Relaxed structures: PbTi on amorphous Al2O3

The learned potential PET-MAD made the oxide and the electrode by melting and quenching. DFT then relaxed the atoms toward forces of 0.1 eV/Å.

A periodic stack of oxide and electrode (Al58O87Pb26Ti25), relaxed in r2SCAN:
196
Lattice="10.5 0 0 0 10.5 0 0 0 27.5571" pbc="T T T"
O 0.538 6.467 0.175
Al 1.304 2.769 0.344
O 8.789 5.597 0.306
O 6.118 6.61 0.393
O 8.58 8.166 0.405
Al 8.136 9.995 0.406
O 3.014 2.26 0.67
Al 4.417 1.185 0.912
O 1.561 9.293 0.868
O 10.373 3.742 0.975
O 3.875 9.972 1.045
Al 4.853 5.586 1.117
O 0.472 1.232 1.2
O 3.245 6.193 1.338
Al 7.186 7.631 1.333
Al 10.199 5.45 1.546
O 6.697 9.259 1.499
Al 9.067 2.231 1.733
O 8.322 0.556 1.852
O 5.614 1.216 2.169
Al 2.576 9.518 2.296
O 7.678 3.303 2.378
O 5.6 4.907 2.505
O 0.902 6.083 2.743
Al 6.784 10.439 2.793
Al 0.453 0.764 2.891
Al 2.575 6.412 2.912
O 7.187 6.9 2.931
Al 7.448 5.007 3.043
O 9.19 5.382 3.128
Al 6.356 2.441 3.202
O 2.215 0.433 3.319
O 10.106 2.258 3.341
O 2.675 8.116 3.463
O 10.23 9.84 3.464
O 3.129 5.052 3.855
O 4.959 2.963 4.105
O 5.9 9.288 4.078
O 7.122 1.126 4.153
Al 4.923 4.766 4.204
Al 10.427 6.026 4.232
Al 6.401 7.585 4.341
O 6.88 4.562 4.675
O 5.083 6.498 4.779
Al 10.407 2.889 4.981
Al 2.296 0.707 5.123
O 0.578 4.609 5.146
O 0.254 7.568 5.058
Al 10.291 9.324 5.072
Al 2.191 8.125 5.314
O 1.356 2.082 5.465
Al 2.379 4.763 5.468
O 4.018 0.871 5.629
Al 5.081 9.919 5.584
O 1.469 9.72 5.667
Al 7.661 1.159 5.825
Al 4.741 2.53 5.803
O 8.849 2.626 5.838
O 7.372 7.643 5.816
O 2.584 6.49 6.014
O 3.924 8.636 5.962
O 8.963 10.103 6.004
O 3.817 3.987 6.113
Al 7.538 3.854 6.182
Al 4.302 6.917 6.349
O 6.405 2.468 6.436
O 6.514 10.309 6.566
Al 7.758 9.079 6.785
O 7.895 5.12 7.25
Al 7.089 6.607 7.393
O 5.384 6.624 7.6
O 7.81 8.079 8.24
Pb 0.079 10 9.053
Pb 2.351 7.97 9.489
Pb 3.022 4.465 9.729
Ti 7.775 8.501 10.153
Pb 7.042 3.289 10.497
Pb 10.301 4.934 10.57
Pb 5.937 6.428 10.841
Pb 0.782 1.708 10.884
Pb 5.231 9.351 11.081
Pb 4.175 1.95 11.512
Ti 2.51 9.97 11.624
Pb 10.343 8.098 11.652
Pb 8.224 0.567 11.874
Ti 2.472 6.461 11.941
Ti 1.915 3.793 12.534
Ti 4.63 4.547 12.584
Ti 9.431 3.045 12.877
Ti 7.693 5.307 12.921
Ti 7.738 8.328 13.136
Ti 0.46 0.264 13.502
Ti 6.638 2.797 13.503
Ti 10.471 5.675 13.533
Ti 5.027 7.458 13.648
Pb 2.317 8.453 14.086
Pb 5.683 0.088 14.241
Ti 3.9 2.706 14.532
Ti 2.909 5.54 14.474
Ti 5.769 5.158 14.937
Ti 8.735 1.333 15.015
Pb 0.888 2.755 15.026
Ti 8.587 4.13 15.202
Ti 8.167 6.701 15.202
Pb 9.516 9.092 15.322
Ti 6.537 8.528 15.915
Ti 4.133 7.314 16.314
Pb 6.346 2.668 16.434
Pb 0.315 5.79 16.443
Pb 3.042 0.515 16.489
Ti 1.414 8.694 16.789
Pb 3.624 4.466 17.119
Ti 0.149 0.548 17.201
Pb 6.911 6.004 17.558
Pb 9.243 3.186 17.805
Pb 7.858 10.242 18.031
Ti 9.612 7.869 18.101
Ti 2.208 6.641 18.277
Pb 4.582 8.919 18.5
Ti 5.34 1.17 18.554
Pb 2.465 2.28 19.021
Pb 1.532 9.455 19.544
Pb 10.12 1.432 20.113
Al 6.402 5.46 20.09
O 1.916 5.917 20.069
O 9.503 7.32 20.117
O 5.755 1.691 20.309
O 4.892 4.583 20.619
O 6.568 7.103 20.844
O 7.321 4.167 20.919
Al 0.39 6.439 20.912
Al 3.37 5.402 21.004
Al 8.176 7.935 21.195
Al 6.504 0.327 21.335
Al 9.013 3.786 21.303
O 7.703 9.6 21.258
Al 5.815 3.176 21.543
O 10.229 5.011 21.736
O 3.821 6.934 21.804
Al 5.241 7.996 21.793
O 5.047 9.829 21.926
O 0.981 7.372 22.261
O 6.894 1.72 22.445
O 2.692 4.763 22.509
O 4.181 2.238 22.578
O 8.685 7.396 22.848
Al 4.021 0.425 22.93
O 8.957 3.49 23.077
O 5.741 4.082 23.223
Al 2.408 6.554 23.216
O 2.368 0.364 23.318
O 5.958 7.452 23.335
Al 2.823 3.246 23.44
Al 10.434 4.479 23.636
Al 8.064 2.148 23.713
Al 10.303 7.426 23.716
O 1.098 3.068 23.8
Al 5.505 5.729 23.802
O 2.704 8.19 24.049
Al 5.303 2.447 24.166
O 0.794 5.956 24.194
O 0.044 9.166 24.217
Al 7.58 7.514 24.295
Al 1.757 9.644 24.339
O 5.089 0.598 24.361
O 9.355 1.158 24.462
O 3.916 6.056 24.455
O 7.519 9.283 24.752
O 6.888 2.303 24.98
O 3.792 3.085 24.974
Al 0.106 2.33 25.083
O 6.686 6.108 25.128
Al 9.186 9.967 25.07
Al 3.871 7.625 25.221
O 9.162 7.242 25.299
O 9.818 3.88 25.477
Al 6.013 10.063 25.474
O 4.729 8.95 26.003
O 1.992 9.964 26.077
O 0.946 1.759 26.454
Al 6.346 5.396 26.657
O 2.924 7.386 26.683
O 6.966 0.272 26.796
Al 6.95 2.142 26.777
Al 3.76 3.29 26.782
O 7.191 3.959 26.829
O 9.625 10.095 26.782
Al 9.507 7.018 27.002
O 5.167 2.083 27.122
Al 8.967 3.95 27.051
O 2.161 4.241 27.07
O 4.717 4.776 27.12
Al 3.051 9.108 27.216
Al 0.754 0.095 27.322
Al 2.181 5.973 27.397
O 8.626 2.243 27.517

A periodic stack of oxide and electrode (Al58O87Pb26Ti25), relaxed in r2SCAN:
196
Lattice="10.5 0 0 0 10.5 0 0 0 27.8467" pbc="T T T"
O 9.922 0.909 0.026
O 2.342 1.657 0.309
O 7.153 2.418 0.31
O 6.808 7.495 0.553
O 2.151 9.696 0.733
Al 8.264 1.124 0.843
Al 2.128 7.875 0.783
O 4.071 7.942 1.025
Al 0.281 9.861 0.967
O 5.122 3.592 1.115
Al 6.944 4.11 1.19
O 0.296 3.073 1.275
Al 1.401 4.571 1.339
O 2.211 6.274 1.575
Al 2.39 0.686 1.743
O 0.454 8.175 1.679
O 10.342 5.285 2.033
Al 7.166 7.178 2.308
O 8.639 0.558 2.421
O 6.624 5.521 2.352
O 0.811 0.383 2.487
Al 4.143 3.255 2.545
O 7.956 3.543 2.517
Al 9.692 3.698 2.505
O 2.634 4.155 2.709
Al 10.431 6.885 2.74
Al 4.452 8.149 2.724
O 3.665 1.494 2.788
O 6.162 8.437 3.093
Al 2.633 5.86 3.232
O 8.725 7.278 3.152
Al 9.946 0.883 3.519
O 3.582 9.404 3.621
O 4.089 6.703 3.689
O 10.023 2.646 3.904
O 5.158 3.696 3.936
Al 7.02 4.481 3.932
O 1.177 6.473 4
Al 4.177 0.51 4.155
O 5.894 0.412 4.643
O 8.915 5.052 4.593
Al 6.388 9.186 4.757
O 6.702 6.097 4.899
Al 8.409 6.772 4.938
O 9.844 0.088 5.112
O 7.423 3.13 5.176
Al 9.194 3.467 5.279
Al 5.051 6.565 5.294
O 7.84 8.553 5.429
O 2.685 2.954 5.545
Al 4.277 3.746 5.516
Al 3.314 8.938 5.493
O 5.016 8.345 5.587
O 3.34 0.208 5.734
Al 6.561 1.725 5.829
Al 1.023 6.591 5.808
O 9.921 7.385 5.772
Al 9.451 9.064 6.017
O 4.199 5.334 6.075
O 2.158 7.884 6.078
O 4.972 2.316 6.415
O 0.959 5.013 6.477
O 10.112 2.618 6.552
Al 3.285 1.68 6.715
O 7.741 0.935 6.75
Al 9.452 0.976 6.757
Al 1.299 3.362 6.768
O 9.947 9.926 7.509
O 2.088 2.18 7.837
Pb 5.654 7.308 8.788
Pb 2.578 8.144 9.231
Ti 0.004 9.481 9.364
Pb 9.295 6.95 9.671
Pb 7.028 4.402 10.232
Pb 2.017 0.959 10.296
Pb 10.27 3.458 10.386
Pb 8.218 0.112 10.603
Pb 4.991 9.766 11.039
Pb 4.305 6.005 11.232
Ti 6.977 7.724 11.405
Ti 1.227 6.059 11.508
Ti 3.021 3.137 12.052
Ti 9.06 5.599 12.242
Ti 9.697 8.428 12.219
Pb 2.032 8.832 12.429
Ti 10.268 0.795 12.501
Pb 5.631 2.152 12.623
Ti 8.363 2.877 12.831
Ti 0.496 3.854 13.166
Ti 6.166 4.942 13.519
Ti 7.756 10.451 13.469
Ti 2.991 5.362 13.611
Ti 4.93 7.652 13.68
Ti 0.378 6.716 14.033
Ti 4.414 10.385 14.01
Pb 7.773 7.474 14.129
Pb 1.887 1.265 14.282
Ti 10.328 9.53 14.748
Ti 3.962 3.119 14.89
Ti 8.803 4.622 14.853
Ti 9.61 1.855 15.019
Ti 6.735 2.786 15.259
Pb 2.612 8.217 15.441
Pb 1.341 4.558 15.841
Ti 4.177 5.796 16.011
Ti 5.543 8.662 16.096
Ti 6.751 5.737 16.308
Pb 7.809 10.465 16.291
Pb 9.496 7.056 16.762
Pb 4.542 0.806 16.924
Pb 1.412 1.905 17.513
Pb 8.521 3.314 17.612
Pb 5.13 3.656 17.919
Pb 10.338 9.831 18.067
Pb 5.496 6.979 18.538
Pb 2.654 7.904 18.489
Ti 6.971 1.02 18.712
Pb 1.952 4.924 18.762
Ti 7.73 8.637 18.768
Pb 9.267 5.748 19.502
O 7.65 8.708 20.714
O 7.481 1.115 20.776
O 4.641 1.826 20.771
O 2.139 9.885 20.841
Al 3.327 0.599 20.91
O 10.045 3.546 21.226
O 9.965 0.796 21.275
O 4.732 4.495 21.256
O 2.285 2.051 21.377
Al 8.942 2.229 21.389
Al 8.669 10 21.357
Al 5.891 0.957 21.636
Al 3.741 3.162 21.641
Al 7.528 7.086 21.597
O 4.759 10.059 21.601
Al 0.748 10.175 21.766
O 5.66 7.203 21.93
Al 1.081 3.242 21.958
O 10.06 8.901 22.043
O 2.305 4.46 22.3
O 7.318 5.264 22.294
Al 5.56 5.479 22.313
Al 4.749 8.579 22.529
O 8.415 2.592 23.083
O 8.193 10.214 23.077
O 6.146 1.527 23.223
O 8.046 7.53 23.293
O 3.986 2.945 23.507
Al 8.25 4.336 23.457
O 1.139 10.495 23.524
O 3.285 8.565 23.602
O 0.727 2.78 23.688
Al 9.287 8.769 23.674
Al 3.273 4.536 23.755
O 4.818 5.437 23.988
O 5.66 8.94 24.027
Al 7.772 1.143 24.066
O 9.664 4.949 24.344
Al 1.78 9.07 24.361
Al 0.492 1.28 24.554
Al 5.114 2.027 24.591
Al 7.016 8.043 24.642
O 0.296 8.162 24.642
Al 0.581 4.083 24.86
O 7.346 4.398 25.026
Al 4.224 9.412 25.033
O 4.074 0.703 25.135
O 9.367 0.852 25.112
O 2.145 4.951 25.063
O 8.345 8.931 25.388
O 6.651 1.133 25.518
Al 5.7 5.094 25.547
O 6.599 6.781 25.851
O 2.583 9.494 25.883
O 1.455 1.559 25.974
O 5.113 3.373 25.991
Al 8.83 4.643 26.083
Al 0.128 7.622 26.338
O 10.216 3.538 26.359
O 5.238 9.004 26.52
Al 9.058 10.226 26.504
Al 2.931 0.703 26.646
O 9.368 6.407 26.589
Al 2.653 5.561 26.697
Al 6.097 0.049 26.801
O 4.398 6.025 26.75
O 1.704 7.077 27.002
Al 7.758 6.661 27.205
O 10.221 9.071 27.233
Al 0.767 2.425 27.5
Al 5.447 2.56 27.548
Al 5.151 7.521 27.502
O 4.761 0.947 27.569
O 1.995 4.241 27.591
O 7.636 4.931 27.579
O 7.624 10.317 27.634

A periodic stack of oxide and electrode (Al58O87Pb26Ti25), relaxed in r2SCAN:
196
Lattice="10.5 0 0 0 10.5 0 0 0 28.7849" pbc="T T T"
O 8.88 8.697 0.061
O 0.575 0.256 0.184
O 6.543 0.465 0.43
O 6.295 7.816 0.442
O 8.723 2.182 0.527
Al 7.093 6.294 0.713
Al 7.189 9.288 0.68
Al 9.975 7.507 0.845
Al 10.212 1.428 1.037
Al 2.807 1.823 1.473
Al 4.107 6.35 1.504
Al 2.492 9.041 1.618
O 5.738 5.491 1.652
O 8.612 6.668 1.717
Al 7.602 1.278 1.834
O 0.991 7.914 1.835
O 1.073 2.161 2.006
O 3.649 3.126 2.148
O 2.87 0.187 2.296
O 3.82 7.997 2.333
O 7.409 9.895 2.379
O 6.69 2.594 2.488
O 2.792 5.594 2.459
O 9.356 1.028 2.592
Al 6.121 4.157 2.899
Al 1.533 6.66 3.103
Al 8.741 6.264 3.423
Al 0.189 1.641 3.526
Al 3.169 4.037 3.515
O 10.497 5.823 3.486
O 7.566 4.932 3.813
Al 7.325 9.255 3.986
Al 2.905 0.611 4.053
O 4.802 4.601 4.06
O 8.55 7.885 4.187
Al 4.089 8.118 4.169
O 2.198 7.708 4.371
O 5.944 8.197 4.355
O 1.154 0.426 4.464
O 3.259 2.269 4.561
O 10.275 2.978 4.551
O 1.991 4.737 4.739
O 3.881 9.838 4.751
Al 0.197 4.688 4.91
O 7.333 0.029 5.291
Al 7.7 4.616 5.62
O 9.209 5.724 5.64
O 4.299 6.928 5.626
O 5.952 2.849 5.745
Al 4.819 5.228 5.695
Al 9.088 7.549 5.855
Al 4.259 2.492 6.039
O 0.043 8.506 6.022
Al 5.988 7.536 6.077
Al 1.734 7.784 6.098
Al 0.725 10.196 6.097
O 6.434 5.718 6.231
Al 7.181 1.719 6.259
O 8.373 3.09 6.31
Al 10.076 2.584 6.365
Al 2.121 4.768 6.582
Al 3.928 9.982 6.577
O 0.589 3.948 6.711
O 3.77 4.149 6.655
O 7.666 8.131 6.714
O 2.245 9.389 6.721
O 10.327 0.961 6.775
O 3.982 1.116 6.989
O 1.756 6.369 6.999
O 5.364 9.022 6.987
Al 6.999 9.787 6.985
O 7.171 0.802 7.721
Pb 3.216 7.027 9.822
Pb 0.315 8.381 9.944
Pb 8.673 5.371 10.181
Pb 5.592 5.145 10.511
Pb 7.458 8.374 10.735
Pb 2.868 10.384 10.702
Pb 9.294 2.247 10.91
Pb 1.254 5.433 11.45
Pb 6.451 0.905 11.871
Ti 4.889 8.23 11.943
Ti 9.511 10.005 12.015
Ti 9.637 7.331 12.609
Ti 2.143 8.199 12.729
Pb 3.845 2.763 12.757
Ti 3.951 5.678 12.843
Ti 6.955 3.579 12.936
Ti 6.842 6.41 12.913
Ti 9.391 4.565 12.984
Pb 1.233 0.49 13.377
Ti 4.152 10.342 13.646
Ti 8.865 1.594 13.719
Ti 6.957 9.217 13.813
Ti 1.219 6.504 14.432
Ti 4.286 7.708 14.505
Ti 9.93 8.899 14.653
Pb 0.835 3.622 14.796
Ti 5.774 1.958 14.919
Ti 8.794 6.283 14.995
Pb 5.729 4.937 15.174
Ti 2.935 1.596 15.536
Ti 8.408 3.537 15.5
Ti 2.192 9.313 15.52
Ti 0.15 0.952 16.059
Ti 3.054 4.867 16.058
Pb 7.873 0.384 16.153
Ti 4.858 10.127 16.245
Pb 6.758 7.793 16.326
Ti 0.525 6.108 16.961
Pb 3.361 7.664 17.563
Pb 10.461 8.927 17.61
Pb 4.15 2.62 17.848
Ti 1.924 0.519 17.877
Pb 0.517 3.239 17.909
Pb 8.319 5.521 17.954
Pb 7.139 2.622 18.122
Ti 9.419 0.957 18.851
Pb 7.125 9.37 19.101
Pb 2.736 5.162 19.215
Pb 4.248 10.269 19.237
Pb 5.984 6.397 19.72
Pb 0.043 6.773 19.802
O 9.348 1.243 20.728
Al 8.71 10.082 21.475
Al 8.372 2.294 21.841
O 10.391 9.512 21.841
O 7.086 3.509 21.976
O 6.915 6.184 21.995
O 3.41 6.923 21.997
O 4.984 1.46 22.175
O 3.916 3.872 22.219
O 2.845 10.113 22.203
O 1.518 1.802 22.267
O 5.458 8.999 22.336
O 7.635 0.726 22.396
Al 1.134 0.009 22.53
O 9.505 3.44 22.546
O 8.239 8.601 22.484
Al 3.263 1.412 22.6
Al 5.46 3.173 22.577
Al 9.898 7.86 22.595
Al 3.675 8.536 22.604
Al 6.703 7.738 22.746
Al 6.006 0.147 22.819
Al 8.048 4.983 22.828
Al 3.201 5.377 22.808
O 9.481 6.139 23.01
Al 0.683 3.215 23.066
O 1.464 4.859 23.188
O 0.635 7.7 23.989
Al 0.36 5.946 24.135
O 0.964 10.342 24.242
O 5.584 3.077 24.344
O 3.346 8.341 24.327
O 3.258 1.491 24.373
O 3.978 5.6 24.41
O 5.737 0.209 24.522
O 7.571 5.019 24.509
O 6.258 7.569 24.455
O 0.69 2.667 24.728
Al 4.537 7.206 25.167
Al 1.65 8.763 25.174
Al 1.723 1.117 25.271
Al 4.816 1.698 25.27
Al 4.978 4.437 25.372
Al 7.122 6.354 25.486
O 0.214 5.326 25.774
Al 5.942 9.809 26.071
O 5.589 5.86 26.237
O 2.316 10.146 26.242
O 4.131 3.177 26.284
Al 0.556 3.538 26.309
O 8.524 6.949 26.44
O 2.358 7.339 26.507
O 4.854 8.445 26.538
O 7.544 9.555 26.604
O 0.133 8.983 26.685
O 5.166 0.754 26.773
O 1.507 2.014 26.862
Al 8.931 8.65 27.004
O 9.508 3.725 27.181
Al 9.435 5.571 27.198
Al 2.913 2.897 27.466
O 1.906 4.356 27.501
Al 3.569 8.07 27.636
Al 1.837 6.092 27.686
Al 1.301 9.955 27.653
O 6.449 2.962 27.93
Al 8.066 3.404 28.206
Al 5.511 1.575 28.273
O 0.153 6.415 28.346
O 7.997 5.218 28.413
O 3.671 1.866 28.696
O 3.368 6.581 28.679
O 2.652 9.168 28.665

A periodic stack of oxide and electrode (Al58O87Pb26Ti25), relaxed in r2SCAN:
196
Lattice="10.5 0 0 0 10.5 0 0 0 28.0948" pbc="T T T"
O 9.007 5.659 0.017
O 8.337 0.172 0.259
O 8.156 2.778 0.468
Al 4.994 4.945 0.531
Al 7.744 6.847 0.658
O 5.426 3.18 0.758
O 5.981 6.337 0.792
O 3.273 5.102 1.014
O 4.686 0.519 1.126
O 3.84 8.309 1.109
O 0.741 6.218 1.317
Al 2.192 7.426 1.272
Al 3.033 9.986 1.296
Al 0.849 1.914 1.415
O 7.094 8.354 1.646
Al 6.997 2.992 1.723
Al 8.608 0.496 1.931
O 1.677 3.331 1.916
O 2.261 0.956 1.993
Al 5.39 7.843 1.955
O 1.565 8.973 2.027
O 8.489 6.487 2.324
O 7.076 1.292 2.516
O 9.965 1.565 2.453
Al 2.237 4.924 2.546
O 9.317 9.549 2.619
Al 5.467 0.558 2.718
Al 10.164 6.094 2.74
O 6.796 4.261 2.857
O 2.655 6.667 2.892
Al 8.293 8.183 2.975
Al 2.828 2.308 3.144
O 5.308 9.366 3.129
O 5.272 6.812 3.495
Al 0.53 9.022 3.529
O 3.401 3.987 3.587
O 4.402 1.548 3.72
O 0.67 5.004 3.686
Al 6.517 5.577 3.946
O 10.007 7.527 3.868
Al 10.422 1.446 4.15
O 1.583 1.973 4.382
Al 3.414 7.157 4.407
O 7.555 8.216 4.629
O 0.072 10.286 4.717
Al 5.906 8.952 4.758
O 1.908 8.371 4.872
O 9.068 2.068 5.081
O 7.96 5.665 5.14
Al 3.984 4.367 5.224
O 6.119 0.146 5.318
O 5.643 4.901 5.406
Al 1.113 5.056 5.409
Al 4.782 1.513 5.524
O 2.838 5.731 5.458
Al 9.029 7.139 5.456
O 4.392 8.327 5.488
Al 7.533 1.21 5.812
O 6.36 2.51 5.893
O 3.306 0.508 6.113
Al 2.041 1.984 6.142
O 3.642 2.887 6.081
Al 7.197 4.144 6.057
O 0.111 6.277 6.13
Al 3.024 9.288 6.148
O 0.925 3.573 6.308
Al 0.918 7.8 6.468
O 9.79 8.514 6.475
Al 9.964 10.285 6.466
Al 9.868 2.72 6.681
O 0.504 1.234 6.87
O 8.451 0.4 6.981
O 8.508 3.699 7.089
O 2.056 8.636 7.417
Pb 4.202 5.532 9.909
Pb 5.991 1.418 10.148
Pb 0.498 0.265 10.252
Pb 8.769 3.106 10.342
Pb 1.365 3.195 10.295
Pb 9.535 7.662 10.506
Pb 5.908 8.537 10.792
Pb 3.305 10.059 10.989
Pb 7.155 5.602 11.479
Pb 1.871 7.226 11.525
Pb 8.3 10.461 11.729
Pb 4.655 3.342 12.034
Ti 2.119 4.495 12.643
Ti 2.33 1.548 12.873
Ti 7.462 2.68 13.007
Ti 9.575 4.657 12.982
Ti 4.462 6.266 12.972
Ti 10.245 1.993 13.075
Ti 5.361 0.67 13.192
Ti 0.493 9.638 13.23
Ti 8.904 7.623 13.478
Ti 3.373 9.124 13.833
Pb 6.155 8.483 14.069
Ti 6.906 5.333 14.41
Ti 1.879 6.579 14.429
Ti 8.474 10.487 14.57
Ti 3.875 4.319 14.756
Ti 1.216 3.63 14.927
Ti 9.044 2.91 15.29
Pb 3.39 1.183 15.405
Ti 0.5 0.801 15.488
Pb 6.289 2.318 15.584
Pb 9.689 5.754 15.566
Ti 10.383 8.514 15.607
Ti 4.3 6.997 15.728
Ti 7.782 7.92 16.227
Ti 2.377 8.791 16.373
Ti 5.36 9.748 16.599
Ti 1.708 6.08 17.081
Pb 8.532 0.105 17.326
Pb 6.389 5.68 17.466
Pb 0.479 3.259 17.85
Pb 3.733 4.053 17.881
Pb 3.001 0.396 18.345
Pb 7.698 3.14 18.413
Ti 9.326 5.83 18.541
Pb 0.284 8.299 18.504
Pb 3.849 7.522 18.667
Ti 0.283 0.624 18.976
Pb 6.974 8.319 19.1
Pb 5.835 0.778 19.389
O 9.561 5.8 20.47
O 0.266 0.589 20.965
Al 10.392 7.258 21.243
O 3.155 0.18 21.59
O 1.418 8.217 21.572
Al 1.53 9.987 21.593
O 8.05 1.744 21.663
Al 9.194 4.631 21.727
O 10.384 3.309 21.915
O 7.483 4.388 21.947
Al 9.715 1.623 21.956
Al 3.787 1.71 22.127
O 5.137 2.893 22.07
O 9.21 8.078 22.19
Al 6.87 2.78 22.345
O 0.96 5.894 22.314
O 6.423 7.235 22.414
O 2.765 3.183 22.458
Al 1.311 4.121 22.633
Al 2.273 7.144 22.805
O 3.547 5.802 22.913
O 3.733 8.247 22.994
Al 7.724 8.373 23.027
Al 4.283 4.177 23.066
Al 7.361 5.835 23.209
O 9.137 5.476 23.318
Al 4.925 6.951 23.39
O 1.575 10.215 23.397
Al 3.364 9.868 23.569
O 7.264 9.903 23.597
O 4.225 0.92 23.742
O 9.678 1.057 23.679
O 5.805 5.113 23.695
O 6.806 2.141 24.105
Al 7.976 0.779 24.272
O 0.928 4.372 24.329
Al 0.085 6.012 24.251
O 1.354 7.339 24.448
O 7.694 7.267 24.477
Al 0.567 0.471 24.582
Al 5.165 1.937 24.829
O 4.42 3.52 24.775
O 5.074 6.875 25.236
O 3.301 9.283 25.32
O 1.23 1.882 25.473
Al 5.28 5.047 25.498
Al 0.505 3.498 25.777
O 9.951 5.895 25.901
Al 6.693 7.377 25.923
Al 1.749 8.415 25.878
O 8.262 0.558 26.022
O 0.792 9.949 26.005
O 9.295 3.239 26.231
O 6.926 5.334 26.232
O 5.011 1.157 26.441
O 5.975 9.155 26.538
Al 4.39 9.911 26.544
Al 8.588 4.881 26.581
Al 1.651 0.918 26.956
O 4.326 4.751 26.978
O 1.181 4.486 27.131
Al 7.628 9.676 27.104
O 7.91 7.896 27.226
Al 8.912 1.731 27.374
O 1.55 7.431 27.397
O 2.889 2.37 27.627
Al 0.275 6.066 27.583
O 2.895 10.263 27.599
Al 2.778 4.139 27.677
O 0.242 1.488 27.92
Al 4.532 1.841 28.047
